Relaxed structures: V9Ir

Films of V9Ir were cut with (100) or (110) faces. Each has the bulk's composition, and bare surfaces. Indices refer to the conventional cell of the ordered crystal (C2/m). On the cubic axes of the simpler crystal in which V and Ir aren't told apart, (100) is of the type {211} and (110) is of the type {321}. The in-plane lattice was held at the bulk's, and all atoms relaxed.

V9Ir (C2/m), relaxed in r2SCAN:
{"group": "C2/m", "cell": {"a": 12.595, "b": 4.245, "c": 5.157, "beta": 106.37}, "sites": [["Ir", "2c", 0, 0, 0.5], ["V", "2a", 0, 0, 0], ["V", "4i", 0.0997, 0.5, 0.9059], ["V", "4i", 0.1018, 0.5, 0.3981], ["V", "4i", 0.2028, 0, 0.8027], ["V", "4i", 0.2029, 0, 0.3009]]}

V9Ir (C2/m), relaxed in r2SCAN+SOC:
{"group": "C2/m", "cell": {"a": 12.596, "b": 4.243, "c": 5.157, "beta": 106.36}, "sites": [["Ir", "2c", 0, 0, 0.5], ["V", "2a", 0, 0, 0], ["V", "4i", 0.0997, 0.5, 0.9056], ["V", "4i", 0.1018, 0.5, 0.398], ["V", "4i", 0.2028, 0, 0.8026], ["V", "4i", 0.2029, 0, 0.3009]]}

The (100) surface of V9Ir (C2/m), 12.0 Å film, relaxed in r2SCAN:
20
Lattice="4.2446 0 0 0 5.1568 0 0 0 23.8831" pbc="T T F"
V 2.122 2.435 6.641
V 2.122 4.999 6.632
V 0 0.827 7.685
V 0 3.395 7.697
V 2.122 1.713 8.887
Ir 2.122 4.282 8.94
V 0 0.02 10.143
V 0 2.573 10.147
V 2.122 0.892 11.363
V 2.122 3.459 11.407
V 0 1.805 12.476
V 0 4.372 12.52
V 2.122 0.087 13.74
V 2.122 2.69 13.736
Ir 0 0.981 14.943
V 0 3.55 14.996
V 2.122 1.868 16.186
V 2.122 4.436 16.198
V 0 2.829 17.242
V 0 0.264 17.251

The (100) surface of V9Ir (C2/m), 12.0 Å film, relaxed in r2SCAN+SOC:
20
Lattice="4.2433 0 0 0 5.1569 0 0 0 23.8831" pbc="T T F"
V 2.122 2.437 6.642
V 2.122 5 6.631
V 0 0.828 7.687
V 0 3.397 7.698
V 2.122 1.714 8.887
Ir 2.122 4.283 8.941
V 0 0.021 10.143
V 0 2.575 10.147
V 2.122 0.892 11.363
V 2.122 3.459 11.406
V 0 1.804 12.477
V 0 4.371 12.52
V 2.122 0.086 13.74
V 2.122 2.688 13.736
Ir 0 0.98 14.942
V 0 3.549 14.997
V 2.122 1.866 16.185
V 2.122 4.435 16.196
V 0 2.826 17.242
V 0 0.263 17.252

The (110) surface of V9Ir (C2/m), 7.9 Å film, relaxed in r2SCAN:
20
Lattice="5.1568 -0.0078 0 -1.7641 6.407 0 0 0 20.152" pbc="T T F"
V -0.807 5.896 6.734
V 1.831 5.937 6.664
V 3.491 3.629 7.345
V 0.919 3.697 7.293
V 0.057 1.411 8.105
Ir 2.615 1.385 8.101
V -0.026 5.486 8.895
V 2.571 5.485 8.874
V -0.852 3.225 9.67
V 1.69 3.252 9.666
V 3.461 0.937 10.486
V 0.846 0.971 10.482
V 0.815 5.11 11.278
V 3.412 5.11 11.257
V -0.063 2.785 12.047
Ir 2.535 2.804 12.051
V 1.66 0.559 12.807
V 4.231 0.491 12.859
V -0.963 4.707 13.418
V 1.556 4.658 13.487

The (110) surface of V9Ir (C2/m), 7.9 Å film, relaxed in PBEsol:
20
Lattice="5.1226 0 0 -1.7428 6.3652 0 0 0 20.152" pbc="T T F"
V 1.805 5.881 6.687
V -0.817 5.875 6.751
V 0.907 3.678 7.317
V 3.462 3.637 7.358
V 0.042 1.406 8.111
Ir 2.586 1.385 8.107
V -0.02 5.455 8.908
V 2.559 5.458 8.891
V -0.846 3.199 9.672
V 1.68 3.23 9.673
V 3.443 0.941 10.479
V 0.846 0.972 10.48
V 3.4 5.081 11.244
V 0.821 5.078 11.261
V -0.042 2.764 12.041
Ir 2.537 2.786 12.045
V 1.661 0.534 12.794
V 4.216 0.493 12.835
V -0.926 4.661 13.401
V 1.575 4.655 13.464

The (110) surface of V9Ir (C2/m), 7.9 Å film, relaxed in r2SCAN+SOC:
20
Lattice="5.1569 -0.0078 0 -1.7641 6.4073 0 0 0 20.152" pbc="T T F"
V -0.804 5.896 6.734
V 1.832 5.941 6.667
V 3.493 3.629 7.347
V 0.92 3.695 7.293
V 0.058 1.409 8.106
Ir 2.615 1.384 8.103
V -0.024 5.486 8.895
V 2.572 5.486 8.874
V -0.853 3.224 9.671
V 1.69 3.251 9.665
V 3.461 0.937 10.487
V 0.847 0.972 10.481
V 0.814 5.11 11.278
V 3.411 5.11 11.257
V -0.064 2.787 12.046
Ir 2.536 2.805 12.049
V 1.658 0.56 12.805
V 4.23 0.494 12.859
V -0.966 4.707 13.418
V 1.555 4.655 13.485
